Relaxed crystal structures

Na2C6O (P-3m1), relaxed in r2SCAN+rVV10:
{"group": "P-3m1", "cell": {"a": 4.218, "c": 7.009}, "sites": [["C", "6g", 0.3336, 0, 0], ["O", "1b", 0, 0, 0.5], ["Na", "2d", "1/3", "2/3", 0.3978]]}

BeNi2O5 (P3m1), relaxed in r2SCAN+rVV10:
{"group": "P3m1", "cell": {"a": 2.75, "c": 11.126}, "sites": [["Ni", "1a", 0, 0, 0], ["O", "1b", "1/3", "2/3", 0.9147], ["O", "1c", "2/3", "1/3", 0.0859], ["Be", "1c", "2/3", "1/3", 0.3036], ["O", "1a", 0, 0, 0.3034], ["O", "1c", "2/3", "1/3", 0.5182], ["Ni", "1b", "1/3", "2/3", 0.6041], ["O", "1a", 0, 0, 0.6895]]}

Na2NiC2 (P-3m1), relaxed in r2SCAN+rVV10:
{"group": "P-3m1", "cell": {"a": 4.419, "c": 4.869}, "sites": [["Ni", "1a", 0, 0, 0], ["C", "2c", 0, 0, 0.3688], ["Na", "2d", "1/3", "2/3", 0.2799]]}
